Relaxed point defects in BaSm2O4 (Pnma)

Each is one defect in a periodic cell, named by the atoms that it adds and removes. Nearby atoms may have rearranged, and its site needn't be the most stable one. Unless it was free, the lattice is the bulk crystal's, which may come from another functional.

One O vacancy (Ba12O47Sm24, charge +2), loosely relaxed in r2SCAN:
83
Lattice="10.5531 0 0 0 10.6609 0 0 0 12.364" pbc="T T T"
O 1.269 2.674 0.166
O 1.259 6.219 0.168
O 1.27 9.762 0.166
O 4.536 6.218 0.945
O 4.541 2.667 0.953
O 4.541 9.769 0.952
Sm 9.741 2.686 1.328
Sm 9.742 9.75 1.328
Sm 6.132 0.888 1.401
Sm 6.101 4.447 1.378
Sm 9.761 6.218 1.388
Sm 6.101 7.99 1.378
Ba 2.681 0.888 1.73
Ba 2.618 4.443 1.827
Ba 2.617 7.994 1.828
O 7.526 2.666 2.065
O 7.526 6.218 2.08
O 7.526 9.769 2.064
O 10.438 0.887 2.629
O 10.358 4.416 2.719
O 10.358 8.02 2.72
O 5.148 0.888 3.524
O 5.134 4.44 3.513
O 5.134 7.997 3.513
O 2.256 2.687 4.062
O 2.224 6.219 4.145
O 2.256 9.751 4.061
Ba 7.902 4.437 4.335
Ba 7.901 7.998 4.336
Ba 7.906 0.887 4.419
Sm 0.854 0.888 4.555
Sm 4.475 2.668 4.794
Sm 0.846 4.443 4.824
Sm 4.474 6.218 4.799
Sm 0.847 7.996 4.824
Sm 4.473 9.768 4.793
O 9.819 6.219 5.239
O 9.97 2.513 5.398
O 9.97 9.924 5.4
O 6.567 2.658 5.985
O 6.543 6.218 5.959
O 6.566 9.778 5.985
O 3.918 0.887 6.441
O 3.985 4.43 6.411
O 3.986 8.007 6.412
O 0.698 4.446 7.129
O 0.698 7.991 7.129
Sm 9.738 6.218 7.539
Sm 6.058 0.888 7.582
Sm 9.581 2.79 7.618
Sm 6.042 4.455 7.556
Sm 6.042 7.982 7.556
Sm 9.58 9.646 7.619
Ba 2.638 6.219 8.006
Ba 2.693 2.714 8.051
Ba 2.693 9.721 8.051
O 8.336 0.888 8.237
O 8.29 4.465 8.259
O 8.29 7.97 8.26
O 5.407 2.67 8.871
O 5.421 6.218 8.869
O 5.407 9.766 8.871
O 0.261 2.603 9.527
O 0.261 9.834 9.526
O 0.153 6.218 9.658
O 3.044 0.888 10.307
O 3.037 4.431 10.265
O 3.037 8.005 10.265
Ba 7.922 6.217 10.543
Ba 7.877 2.658 10.574
Ba 7.876 9.778 10.573
Sm 0.809 0.887 10.98
Sm 4.434 2.665 11.018
Sm 0.801 4.443 10.959
Sm 4.436 6.218 10.991
Sm 0.801 7.994 10.959
Sm 4.433 9.77 11.018
O 6.014 0.887 11.441
O 6.005 4.437 11.431
O 6.005 7.999 11.431
O 9.276 0.887 12.119
O 9.291 4.431 12.134
O 9.291 8.005 12.133

One O vacancy (Ba12O47Sm24, charge +1, atomic moments summing to 0.3 μB), loosely relaxed in r2SCAN:
83
Lattice="10.5531 0 0 0 10.6609 0 0 0 12.364" pbc="T T T"
O 1.269 2.667 0.191
O 1.264 6.218 0.198
O 1.269 9.77 0.191
O 4.539 2.666 0.945
O 4.535 6.218 0.941
O 4.54 9.77 0.944
Sm 6.122 0.888 1.388
Sm 9.75 2.673 1.355
Sm 6.105 4.445 1.374
Sm 9.757 6.219 1.382
Sm 6.104 7.991 1.374
Sm 9.75 9.763 1.355
Ba 2.655 0.887 1.776
Ba 2.622 4.441 1.83
Ba 2.621 7.996 1.83
O 7.52 2.666 2.059
O 7.519 6.218 2.067
O 7.519 9.77 2.059
O 10.416 0.887 2.678
O 10.372 4.43 2.705
O 10.372 8.006 2.705
O 5.133 0.888 3.507
O 5.123 4.441 3.502
O 5.123 7.996 3.502
O 2.24 2.667 4.091
O 2.229 6.218 4.131
O 2.241 9.769 4.092
Ba 7.9 4.44 4.341
Ba 7.9 7.997 4.341
Ba 7.897 0.887 4.385
Sm 0.832 0.887 4.687
Sm 4.474 2.665 4.799
Sm 0.838 4.44 4.816
Sm 4.475 6.218 4.799
Sm 0.837 7.996 4.815
Sm 4.474 9.772 4.8
O 9.817 6.218 5.238
O 9.868 2.604 5.3
O 9.867 9.832 5.3
O 6.557 2.665 5.975
O 6.544 6.219 5.964
O 6.557 9.771 5.976
O 3.992 0.888 6.418
O 3.994 4.434 6.408
O 3.995 8.003 6.408
O 0.718 4.445 7.122
O 0.718 7.992 7.122
Sm 9.737 6.219 7.542
Sm 6.074 0.888 7.573
Sm 9.652 2.735 7.578
Sm 6.061 4.448 7.557
Sm 6.06 7.989 7.558
Sm 9.652 9.701 7.577
Ba 2.668 2.682 8.029
Ba 2.646 6.218 8.011
Ba 2.668 9.754 8.029
O 8.341 0.887 8.23
O 8.315 4.442 8.235
O 8.315 7.994 8.238
O 5.431 2.667 8.875
O 5.432 6.217 8.87
O 5.431 9.769 8.875
O 0.198 2.648 9.608
O 0.199 9.789 9.607
O 0.158 6.218 9.664
O 3.042 0.888 10.307
O 3.039 4.437 10.286
O 3.039 8 10.285
Ba 7.928 6.218 10.536
Ba 7.902 2.658 10.554
Ba 7.901 9.778 10.552
Sm 0.799 0.887 10.972
Sm 4.441 2.666 11.006
Sm 0.802 4.441 10.974
Sm 4.442 6.218 10.991
Sm 0.802 7.995 10.974
Sm 4.441 9.77 11.006
O 6.015 0.888 11.436
O 6.013 4.44 11.428
O 6.013 7.996 11.428
O 9.28 0.887 12.133
O 9.286 4.433 12.143
O 9.286 8.003 12.142

One Sm vacancy (Ba12O48Sm23, charge -3), relaxed in r2SCAN:
83
Lattice="10.5531 0 0 0 10.6609 0 0 0 12.364" pbc="T T T"
O 1.241 2.674 0.204
O 1.241 6.218 0.202
O 1.24 9.764 0.204
O 4.539 2.711 0.93
O 4.552 6.218 0.909
O 4.538 9.727 0.93
Sm 9.702 2.665 1.314
Sm 9.702 9.771 1.315
Sm 5.995 0.888 1.446
Sm 6.111 4.44 1.352
Sm 9.756 6.218 1.377
Sm 6.11 7.997 1.352
Ba 2.633 4.43 1.81
Ba 2.633 8.005 1.809
O 7.476 2.662 2.021
O 7.518 6.219 1.989
O 7.476 9.774 2.02
Ba 2.316 0.889 2.332
O 10.243 0.888 2.556
O 10.354 4.421 2.652
O 10.354 8.015 2.653
O 4.954 0.888 3.475
O 5.18 4.478 3.501
O 5.179 7.959 3.501
O 2.404 2.953 3.978
O 2.405 9.484 3.977
O 2.216 6.218 4.115
Ba 7.866 4.468 4.339
Ba 7.866 7.969 4.339
Ba 8.376 0.888 4.403
Sm 4.502 2.685 4.794
Sm 0.806 4.359 4.79
Sm 4.421 6.218 4.804
Sm 0.806 8.079 4.79
Sm 4.503 9.751 4.795
O 9.813 6.218 5.234
O 9.645 2.918 5.328
O 9.646 9.518 5.328
O 6.554 2.693 5.994
O 6.543 6.218 5.998
O 6.555 9.743 5.993
O 4.064 0.888 6.397
O 4.037 4.454 6.423
O 4.037 7.983 6.423
O 0.801 4.444 7.143
O 0.802 7.993 7.142
O 0.724 0.888 7.398
Sm 6.12 0.888 7.496
Sm 9.74 6.218 7.515
Sm 9.792 2.642 7.552
Sm 6.106 4.433 7.563
Sm 6.106 8.003 7.563
Sm 9.792 9.794 7.552
Ba 2.662 2.633 7.959
Ba 2.658 6.218 8.006
Ba 2.663 9.803 7.96
O 8.33 0.887 8.217
O 8.337 4.465 8.284
O 8.336 7.972 8.284
O 5.471 2.648 8.887
O 5.45 6.218 8.88
O 5.471 9.788 8.887
O 0.193 6.219 9.65
O 0.109 2.693 9.747
O 0.109 9.744 9.747
O 3.052 0.888 10.246
O 3.046 4.438 10.3
O 3.046 7.998 10.3
Ba 7.919 2.655 10.495
Ba 7.94 6.218 10.505
Ba 7.919 9.781 10.495
Sm 0.827 0.889 10.99
Sm 4.436 2.649 11.005
Sm 0.801 4.442 10.978
Sm 4.453 6.218 10.976
Sm 0.801 7.995 10.979
Sm 4.437 9.788 11.006
O 6.012 4.44 11.4
O 6.011 7.996 11.4
O 5.979 0.888 11.462
O 9.269 0.887 12.06
O 9.256 4.465 12.105
O 9.256 7.971 12.105

One Sm vacancy (Ba12O48Sm23, charge -2, atomic moments summing to 0.8 μB), relaxed in r2SCAN:
83
Lattice="10.5531 0 0 0 10.6609 0 0 0 12.364" pbc="T T T"
O 1.247 2.678 0.184
O 1.25 6.218 0.154
O 1.247 9.759 0.185
O 4.53 2.704 0.943
O 4.549 6.218 0.92
O 4.53 9.732 0.944
Sm 9.703 2.667 1.315
Sm 9.704 9.768 1.315
Sm 5.99 0.888 1.446
Sm 6.106 4.438 1.355
Sm 9.761 6.218 1.355
Sm 6.107 7.998 1.355
Ba 2.633 4.43 1.804
Ba 2.634 8.004 1.804
O 7.479 2.659 2.023
O 7.528 6.218 1.981
O 7.48 9.776 2.023
Ba 2.323 0.888 2.364
O 10.243 0.887 2.546
O 10.36 4.43 2.645
O 10.361 8.006 2.644
O 4.985 0.889 3.496
O 5.193 4.477 3.513
O 5.193 7.959 3.513
O 2.415 2.959 3.989
O 2.415 9.478 3.988
O 2.22 6.219 4.126
Ba 7.876 4.467 4.331
Ba 7.875 7.97 4.331
Ba 8.34 0.888 4.388
Sm 4.507 2.688 4.802
Sm 0.813 4.361 4.782
Sm 4.43 6.218 4.808
Sm 0.813 8.076 4.782
Sm 4.507 9.75 4.8
O 9.809 6.219 5.233
O 9.667 2.88 5.339
O 9.666 9.556 5.339
O 6.574 2.691 6.011
O 6.551 6.219 5.998
O 6.574 9.746 6.011
O 4.046 0.887 6.423
O 4.033 4.454 6.441
O 4.032 7.984 6.439
O 0.769 4.438 7.139
O 0.77 7.999 7.139
O 0.701 0.889 7.363
Sm 6.109 0.888 7.519
Sm 9.748 6.22 7.508
Sm 9.671 9.709 7.55
Sm 9.671 2.73 7.55
Sm 6.091 4.446 7.568
Sm 6.091 7.991 7.567
Ba 2.685 2.673 7.995
Ba 2.643 6.219 8.005
Ba 2.687 9.763 7.996
O 8.331 0.888 8.234
O 8.328 4.474 8.293
O 8.328 7.964 8.292
O 5.467 2.659 8.894
O 5.439 6.218 8.887
O 5.465 9.777 8.893
O 0.199 2.64 9.642
O 0.186 6.219 9.639
O 0.198 9.795 9.643
O 3.063 0.888 10.246
O 3.046 4.436 10.288
O 3.046 8 10.289
Ba 7.9 2.645 10.524
Ba 7.929 6.217 10.51
Ba 7.901 9.789 10.525
Sm 0.857 0.888 11.022
Sm 4.434 2.653 11.02
Sm 0.797 4.436 10.954
Sm 4.447 6.218 10.986
Sm 0.798 8 10.955
Sm 4.435 9.783 11.021
O 6.008 4.439 11.407
O 6.008 7.998 11.407
O 5.981 0.888 11.463
O 9.281 0.888 12.051
O 9.265 4.452 12.078
O 9.265 7.983 12.078

One interstitial O atom (Ba12O49Sm24, charge -2), loosely relaxed in r2SCAN:
85
Lattice="10.5531 0 0 0 10.6609 0 0 0 12.364" pbc="T T T"
O 1.288 9.773 0.085
O 1.259 2.676 0.186
O 1.259 6.209 0.185
O 4.549 2.681 0.892
O 4.549 6.202 0.892
O 4.546 9.772 0.878
Sm 9.695 2.676 1.312
Sm 6.076 4.442 1.342
Sm 9.696 6.207 1.313
Sm 6.118 0.873 1.358
Sm 6.119 8.012 1.358
Sm 9.98 9.772 1.58
Ba 2.644 0.917 1.714
Ba 2.645 7.966 1.716
Ba 2.59 4.443 1.817
O 7.465 2.685 2.015
O 7.465 6.199 2.014
O 7.528 9.773 2.016
O 10.394 4.441 2.632
O 10.073 1.055 2.763
O 10.073 7.828 2.763
O 1.366 9.773 3.024
O 5.038 0.862 3.457
O 5.085 4.442 3.465
O 5.036 8.022 3.456
O 2.233 2.642 4.081
O 2.234 6.241 4.081
Ba 7.89 0.905 4.322
Ba 7.902 4.442 4.304
Ba 7.887 7.978 4.321
Sm 0.835 0.787 4.722
Sm 0.836 8.097 4.723
Sm 4.466 2.656 4.788
Sm 0.8 4.443 4.779
Sm 4.466 6.227 4.79
Sm 4.452 9.771 4.866
O 9.789 2.718 5.236
O 9.788 6.166 5.235
O 9.706 9.771 5.23
O 2.284 9.772 5.385
O 6.573 2.691 5.942
O 6.573 6.192 5.942
O 6.505 9.772 5.983
O 4.117 1.011 6.446
O 4.001 4.442 6.378
O 4.116 7.872 6.448
O 0.688 0.929 7.114
O 0.766 4.44 7.096
O 0.687 7.956 7.113
Sm 9.729 2.661 7.506
Sm 6.093 4.442 7.519
Sm 9.731 6.22 7.505
Sm 9.717 9.773 7.53
Sm 6.108 0.895 7.568
Sm 6.107 7.989 7.568
Ba 2.62 9.772 7.892
Ba 2.651 2.655 7.984
Ba 2.65 6.227 7.983
O 8.34 0.894 8.248
O 8.34 7.989 8.246
O 8.308 4.442 8.251
O 5.489 2.678 8.876
O 5.49 6.205 8.876
O 5.462 9.772 8.864
O 0.175 2.681 9.642
O 0.175 6.204 9.642
O 0.139 9.773 9.646
O 3.057 0.919 10.306
O 3.055 4.442 10.269
O 3.057 7.965 10.305
Ba 7.938 2.664 10.482
Ba 7.937 6.221 10.483
Ba 7.981 9.771 10.631
Sm 0.788 0.885 10.94
Sm 0.789 8 10.94
Sm 4.439 9.773 10.93
Sm 4.467 2.673 10.964
Sm 0.808 4.442 10.953
Sm 4.467 6.21 10.964
O 6.029 0.889 11.415
O 6.033 4.442 11.395
O 6.029 7.995 11.415
O 9.318 0.903 12.12
O 9.258 4.442 12.053
O 9.319 7.981 12.122

One interstitial Ba atom (Ba13O48Sm24, charge +2), loosely relaxed in r2SCAN:
85
Lattice="10.5531 0 0 0 10.6609 0 0 0 12.364" pbc="T T T"
O 1.429 6.223 0.073
O 1.427 9.77 0.076
O 1.291 2.667 0.191
O 4.522 2.666 0.913
O 4.486 6.23 0.934
O 4.486 9.765 0.933
Sm 5.918 7.999 1.115
Sm 9.891 6.177 1.159
Sm 9.887 9.813 1.166
Sm 6.105 0.909 1.341
Sm 6.105 4.425 1.34
Sm 9.775 2.666 1.351
O 7.555 6.254 1.632
O 7.555 9.738 1.653
Ba 2.651 0.911 1.816
Ba 2.653 4.42 1.817
Ba 2.593 7.996 1.916
O 7.521 2.667 1.99
O 10.439 7.994 2.549
O 10.436 0.843 2.617
O 10.436 4.49 2.615
O 5.102 0.858 3.449
O 5.105 4.477 3.449
O 5.19 7.996 3.432
Ba 7.997 7.978 3.411
O 2.221 2.668 4.088
O 2.222 6.257 4.198
O 2.222 9.738 4.195
Ba 7.91 0.901 4.28
Ba 7.907 4.418 4.286
Sm 0.827 0.888 4.732
Sm 0.825 4.448 4.732
Sm 4.483 2.667 4.758
Sm 4.514 6.228 4.792
Sm 0.739 7.998 4.812
Sm 4.514 9.765 4.79
O 9.808 2.665 5.174
O 9.727 6.255 5.231
O 9.727 9.739 5.232
O 6.548 6.005 5.843
O 6.544 9.992 5.845
O 6.587 2.667 5.921
O 4.01 0.92 6.34
O 4.011 4.414 6.342
Ba 7.836 8.002 6.349
O 4.191 7.997 6.57
O 0.71 0.915 7.062
O 0.706 4.42 7.062
O 0.614 7.997 7.12
Sm 6.082 0.929 7.502
Sm 9.658 2.666 7.476
Sm 6.082 4.407 7.503
Sm 9.876 6.053 7.653
Sm 9.882 9.943 7.651
Ba 2.663 6.161 7.894
Ba 2.664 9.834 7.895
Ba 2.662 2.667 7.965
O 8.33 0.879 8.247
O 8.33 4.452 8.247
Sm 5.594 7.997 8.424
O 7.988 7.995 8.715
O 5.499 2.667 8.854
O 5.258 5.935 8.984
O 5.259 10.059 8.982
O 0.144 2.665 9.57
O 0.298 6.183 9.627
O 0.3 9.813 9.627
O 3.173 7.997 9.97
O 3.005 0.977 10.223
O 3.006 4.356 10.224
Ba 7.925 2.666 10.495
Ba 7.873 6.162 10.629
Ba 7.875 9.831 10.624
Sm 0.834 0.957 10.924
Sm 4.481 2.665 10.939
Sm 0.834 4.375 10.919
Sm 0.9 7.998 10.856
Sm 4.232 6.111 11.034
Sm 4.234 9.883 11.033
O 5.843 7.998 11.173
O 5.944 0.874 11.443
O 5.942 4.457 11.442
O 9.448 7.998 12.002
O 9.354 0.933 12.094
O 9.356 4.395 12.092

One interstitial Sm atom (Ba12O48Sm25, charge +3), loosely relaxed in r2SCAN:
85
Lattice="10.5531 0 0 0 10.6609 0 0 0 12.364" pbc="T T T"
O 1.312 6.392 0.143
O 1.312 9.582 0.139
O 1.347 2.664 0.229
O 4.346 6.375 0.866
O 4.338 9.601 0.865
O 4.547 2.666 0.971
Sm 6.136 0.915 1.429
Sm 9.82 2.664 1.392
Sm 6.13 4.422 1.429
Sm 9.778 6.237 1.37
Sm 6.071 7.997 1.353
Sm 9.778 9.752 1.368
Ba 2.657 0.863 1.83
Ba 2.652 4.466 1.835
O 7.517 2.666 2.025
O 7.509 6.231 1.981
O 7.509 9.76 1.979
O 10.485 0.836 2.659
O 10.478 4.491 2.663
Ba 2.603 8.007 2.718
O 10.377 7.995 2.753
O 5.102 0.842 3.473
O 5.102 4.488 3.476
O 5.127 7.997 3.548
O 2.259 2.667 4.121
Ba 7.958 0.896 4.347
Ba 7.958 4.434 4.344
Ba 7.876 7.997 4.274
O 2.259 6.255 4.467
O 2.26 9.739 4.475
Sm 0.859 0.908 4.831
Sm 4.495 2.665 4.777
Sm 0.858 4.427 4.832
Sm 4.581 6.185 4.946
Sm 4.584 9.809 4.948
Sm 0.636 7.996 5.046
O 9.829 2.665 5.243
O 9.779 6.203 5.269
O 9.779 9.789 5.267
O 6.59 2.664 5.923
O 6.665 6.206 6.004
O 6.666 9.786 6.008
O 4.082 0.93 6.412
O 4.081 4.402 6.41
O 4.135 7.996 6.485
O 0.739 0.879 7.119
O 0.739 4.452 7.12
O 0.652 7.996 7.289
Sm 6.149 4.373 7.545
Sm 6.148 0.957 7.551
Sm 9.793 2.665 7.574
Sm 9.618 6.15 7.554
Sm 6.197 7.995 7.572
Sm 9.616 9.841 7.552
Ba 2.629 6.201 7.935
Ba 2.628 9.794 7.932
Ba 2.7 2.666 8.011
O 8.331 0.953 8.296
O 8.332 4.377 8.295
O 8.391 7.996 8.432
O 5.584 6.182 8.817
O 5.58 9.807 8.82
O 5.479 2.666 8.936
O 0.061 6.066 9.637
O 0.056 9.929 9.635
O 0.239 2.666 9.703
O 2.925 7.995 10.117
O 3.089 0.885 10.286
O 3.092 4.447 10.284
Ba 7.98 2.665 10.552
Ba 7.961 6.163 10.573
Sm 0.422 8 10.59
Ba 7.955 9.828 10.572
Sm 4.674 6.03 10.78
Sm 4.661 9.951 10.785
Sm 0.848 0.912 10.988
Sm 4.427 2.664 11.035
Sm 0.851 4.424 10.992
O 5.894 7.993 11.395
O 6.029 0.904 11.477
O 6.036 4.42 11.476
O 9.26 7.995 12.064
O 9.373 0.89 12.176
O 9.375 4.439 12.175
Sm 2.902 7.983 12.262

O in place of one Ba atom (Ba11O49Sm24, charge -2), loosely relaxed in r2SCAN:
84
Lattice="10.5531 0 0 0 10.6609 0 0 0 12.364" pbc="T T T"
O 1.192 2.741 0.113
O 1.201 9.669 0.119
O 1.275 6.209 0.159
O 4.615 2.733 0.852
O 4.54 6.195 0.914
O 4.588 9.676 0.88
Sm 9.738 2.624 1.339
Sm 6.125 4.43 1.298
Sm 9.791 6.203 1.335
Sm 6.116 7.976 1.324
Sm 9.747 9.773 1.342
Sm 5.896 0.871 1.398
Ba 2.623 4.188 1.831
Ba 2.611 8.174 1.821
O 7.49 2.649 1.988
O 7.545 6.204 2.048
O 7.497 9.754 1.962
O 10.162 0.87 2.736
O 10.394 4.402 2.653
O 10.385 7.991 2.665
O 2.652 1.926 3.469
O 5.142 4.413 3.477
O 5.133 7.982 3.482
O 5.402 0.828 3.624
O 2.198 6.203 4.181
Ba 7.947 0.869 4.317
Ba 7.841 4.417 4.294
Ba 7.871 8 4.303
O 2.223 9.65 4.288
O 2.23 2.874 4.547
Sm 0.868 0.84 4.637
Sm 4.563 2.609 4.775
Sm 0.668 4.554 4.816
Sm 4.444 6.195 4.769
Sm 0.801 7.99 4.812
Sm 4.474 9.767 4.772
O 9.78 2.707 5.218
O 9.712 6.229 5.236
O 9.818 9.743 5.22
O 6.542 6.203 5.942
O 6.573 2.667 5.971
O 6.55 9.726 5.98
O 4.045 0.876 6.387
O 4.054 4.443 6.405
O 4.027 7.966 6.396
O 0.743 0.881 7.01
O 0.712 4.47 7.112
O 0.723 7.964 7.119
Sm 6.1 0.864 7.542
Sm 9.735 2.644 7.513
Sm 6.072 7.979 7.545
Sm 9.744 9.78 7.528
Sm 6.08 4.433 7.559
Sm 9.678 6.221 7.564
Ba 2.64 2.649 7.926
Ba 2.656 6.206 7.978
Ba 2.643 9.773 7.957
O 8.332 0.878 8.216
O 8.323 4.419 8.246
O 8.316 8.008 8.245
O 5.47 2.642 8.852
O 5.43 6.204 8.863
O 5.455 9.759 8.856
O 0.194 2.615 9.625
O 0.117 6.208 9.63
O 0.199 9.799 9.625
O 3.073 0.874 10.196
O 3.035 4.424 10.238
O 3.035 7.984 10.241
Ba 7.946 2.633 10.517
Ba 7.91 6.206 10.517
Ba 7.937 9.77 10.531
Sm 0.788 4.422 10.937
Sm 0.789 7.988 10.937
Sm 4.449 2.643 10.95
Sm 4.407 6.203 10.989
Sm 4.443 9.762 10.969
Sm 0.905 0.877 11.072
O 6 0.865 11.389
O 6.023 4.451 11.355
O 6.014 7.962 11.374
O 9.327 0.872 12.107
O 9.244 4.444 12.11
O 9.254 7.96 12.111

O in place of one Ba atom (Ba11O49Sm24, charge -4), loosely relaxed in r2SCAN:
84
Lattice="10.5531 0 0 0 10.6609 0 0 0 12.364" pbc="T T T"
O 1.241 9.68 0.043
O 1.215 2.757 0.117
O 1.286 6.215 0.146
O 4.643 9.689 0.83
O 4.575 2.73 0.865
O 4.574 6.212 0.886
Sm 9.695 2.674 1.296
Sm 6.095 4.447 1.312
Sm 9.75 6.217 1.285
Sm 6.186 8.014 1.316
Sm 5.908 0.878 1.407
Sm 10.036 9.831 1.584
Ba 2.691 8.149 1.682
Ba 2.596 4.217 1.814
O 7.453 2.676 1.967
O 7.509 6.181 2.008
O 7.523 9.8 1.986
O 10.406 4.438 2.62
O 10.046 7.841 2.737
O 9.994 1.083 2.79
O 1.292 9.773 3.022
O 5.131 4.442 3.472
O 5.104 8.037 3.457
O 5.214 0.887 3.594
O 2.243 6.279 4.129
O 2.245 2.75 4.234
Ba 7.895 0.925 4.319
Ba 7.908 4.454 4.283
Ba 7.897 8.007 4.296
Sm 0.921 0.82 4.575
Sm 0.832 8.132 4.688
Sm 4.477 2.671 4.795
Sm 0.802 4.491 4.777
Sm 4.472 6.241 4.752
Sm 4.48 9.785 4.85
O 9.772 2.784 5.226
O 9.77 6.209 5.224
O 9.713 9.781 5.221
O 2.317 9.784 5.343
O 6.593 6.207 5.941
O 6.581 2.719 5.968
O 6.521 9.774 6.003
O 4.042 4.475 6.393
O 4.144 7.885 6.435
O 4.133 1.019 6.459
O 0.707 0.952 7.038
O 0.773 4.474 7.095
O 0.706 7.977 7.105
Sm 9.755 2.672 7.487
Sm 6.111 4.456 7.527
Sm 9.727 6.251 7.493
Sm 9.756 9.815 7.515
Sm 6.124 0.909 7.569
Sm 6.127 7.997 7.567
Ba 2.626 9.797 7.867
Ba 2.644 2.664 7.955
Ba 2.67 6.247 7.958
O 8.357 0.915 8.229
O 8.332 4.452 8.248
O 8.362 8.022 8.243
O 5.521 2.69 8.881
O 5.482 6.218 8.87
O 5.49 9.781 8.858
O 0.22 2.643 9.624
O 0.168 6.206 9.6
O 0.187 9.826 9.631
O 3.102 0.913 10.202
O 3.062 4.444 10.229
O 3.069 7.98 10.267
Ba 7.959 2.646 10.487
Ba 7.933 6.216 10.464
Ba 8.028 9.796 10.658
Sm 0.809 4.438 10.926
Sm 0.79 8.006 10.908
Sm 4.468 9.783 10.922
Sm 4.464 2.663 10.963
Sm 4.45 6.215 10.974
Sm 0.919 0.894 11.064
O 6.02 0.901 11.402
O 6.034 4.451 11.363
O 6.053 7.98 11.368
O 9.244 4.451 12.03
O 9.381 0.911 12.111
O 9.288 7.93 12.057

O in place of one Ba atom (Ba11O49Sm24, charge -3, atomic moments summing to 0.9 μB), loosely relaxed in r2SCAN:
84
Lattice="10.5531 0 0 0 10.6609 0 0 0 12.364" pbc="T T T"
O 1.198 2.757 0.118
O 1.261 6.203 0.137
O 1.188 9.687 0.082
O 4.621 9.686 0.829
O 4.596 2.75 0.851
O 4.571 6.203 0.882
Sm 9.733 2.649 1.335
Sm 6.136 4.446 1.3
Sm 9.785 6.223 1.326
Sm 6.144 8.002 1.307
Sm 5.871 0.884 1.395
Sm 9.794 9.803 1.371
Ba 2.648 8.094 1.658
Ba 2.62 4.203 1.811
O 7.484 2.654 1.983
O 7.544 6.217 2.036
O 7.501 9.79 1.967
O 10.399 4.434 2.64
O 10.139 0.92 2.731
O 10.327 7.988 2.656
O 5.114 8.03 3.449
O 5.155 4.437 3.452
O 2.147 9.787 3.482
O 5.233 0.891 3.59
O 2.244 6.255 4.145
Ba 7.903 0.901 4.29
O 2.24 2.76 4.258
Ba 7.902 4.451 4.293
Ba 7.9 8.027 4.292
Sm 0.893 0.898 4.658
Sm 4.487 6.237 4.735
Sm 4.49 2.672 4.787
Sm 0.81 4.494 4.786
Sm 0.859 8.074 4.766
Sm 4.358 9.793 4.766
O 9.792 2.735 5.203
O 9.782 6.25 5.2
O 9.757 9.767 5.203
O 2.16 9.823 5.523
O 6.594 6.218 5.927
O 6.481 9.768 5.929
O 6.588 2.713 5.956
O 4.093 1.005 6.424
O 4.039 4.476 6.38
O 4.089 7.907 6.386
O 0.691 0.991 7.064
O 0.734 4.479 7.095
O 0.704 7.941 7.131
Sm 6.102 0.897 7.512
Sm 9.718 2.676 7.497
Sm 6.089 4.456 7.534
Sm 9.694 6.252 7.5
Sm 6.096 8.01 7.508
Sm 9.783 9.816 7.504
Ba 2.631 2.673 7.947
Ba 2.663 6.238 7.952
Ba 2.649 9.799 7.971
O 8.337 0.888 8.206
O 8.309 4.459 8.245
O 8.335 8.048 8.215
O 5.455 6.234 8.844
O 5.474 9.78 8.84
O 5.501 2.674 8.856
O 0.164 2.643 9.636
O 0.1 6.215 9.624
O 0.21 9.823 9.62
O 3.079 0.91 10.204
O 3.042 4.444 10.231
O 3.043 7.986 10.273
Ba 7.956 2.652 10.502
Ba 7.929 6.221 10.479
Ba 7.957 9.796 10.519
Sm 4.462 2.663 10.939
Sm 0.785 4.441 10.924
Sm 0.773 8.006 10.905
Sm 4.458 9.783 10.937
Sm 4.442 6.213 10.958
Sm 0.901 0.9 11.064
O 6.036 4.458 11.347
O 6.004 0.893 11.386
O 6.035 7.983 11.351
O 9.333 0.893 12.099
O 9.237 4.458 12.094
O 9.255 7.985 12.092

O in place of one Sm atom (Ba12O49Sm23, charge +1), loosely relaxed in r2SCAN:
84
Lattice="10.5531 0 0 0 10.6609 0 0 0 12.364" pbc="T T T"
O 1.295 6.191 0.199
O 1.295 2.975 0.419
O 1.278 9.494 0.378
O 4.54 2.687 0.926
O 4.584 6.23 0.939
O 4.551 9.758 0.914
Ba 2.458 0.891 1.421
Sm 6.012 0.897 1.403
Sm 9.816 2.774 1.426
Sm 6.132 4.445 1.356
Sm 9.751 6.222 1.364
Sm 6.145 8.014 1.351
Sm 9.82 9.667 1.436
Ba 2.696 4.474 1.941
Ba 2.697 7.975 1.893
O 7.536 2.632 1.973
O 7.534 6.226 2.049
O 7.546 9.825 1.97
O 10.448 0.893 2.581
O 10.35 7.958 2.748
O 10.32 4.479 2.773
O 5.149 4.438 3.513
O 5.149 8 3.511
O 5.18 0.883 3.564
O 2.226 9.743 4.131
O 2.223 2.685 4.15
O 2.229 6.205 4.198
Ba 7.878 0.875 4.29
Ba 7.888 4.455 4.343
Ba 7.887 7.966 4.366
Sm 0.87 0.873 4.727
Sm 4.463 2.657 4.812
Sm 4.488 6.22 4.836
Sm 0.835 7.983 4.845
Sm 4.453 9.772 4.824
Sm 0.831 4.44 4.869
O 9.771 2.648 5.189
O 9.808 9.764 5.152
O 9.84 6.203 5.326
O 6.583 2.662 5.982
O 6.545 6.211 5.972
O 6.576 9.77 5.986
O 3.996 0.887 6.42
O 4.004 4.427 6.426
O 3.999 8 6.423
O 0.672 0.908 7.067
O 0.706 8.02 7.145
O 0.698 4.319 7.211
Sm 9.636 2.613 7.399
Sm 9.619 9.771 7.433
Sm 6.065 0.889 7.559
Sm 6.08 4.444 7.558
Sm 9.732 6.194 7.631
Sm 6.065 7.992 7.575
Ba 2.651 2.607 8.04
Ba 2.661 6.212 8.045
Ba 2.558 9.818 8.096
O 8.312 0.883 8.234
O 8.31 7.964 8.221
O 8.341 4.397 8.277
O 5.489 2.68 8.892
O 5.433 6.211 8.875
O 5.569 9.768 8.91
O 0.088 9.623 9.502
O 0.191 6.198 9.717
O 0.015 2.289 10.005
O 3.241 0.885 10.231
O 3.046 4.432 10.271
O 3.07 8.01 10.274
Ba 7.819 2.744 10.483
Ba 7.952 6.25 10.546
Ba 7.978 9.774 10.477
O 0.123 1.122 10.781
Sm 4.437 2.666 10.981
Sm 4.462 6.226 11
Sm 0.855 8.065 11.012
Sm 4.503 9.78 10.96
Sm 0.879 4.472 11.111
O 6.029 4.474 11.425
O 6.061 7.977 11.416
O 6.121 0.9 11.455
O 9.62 1.058 11.753
O 9.283 4.462 12.163
O 9.289 8.012 12.165
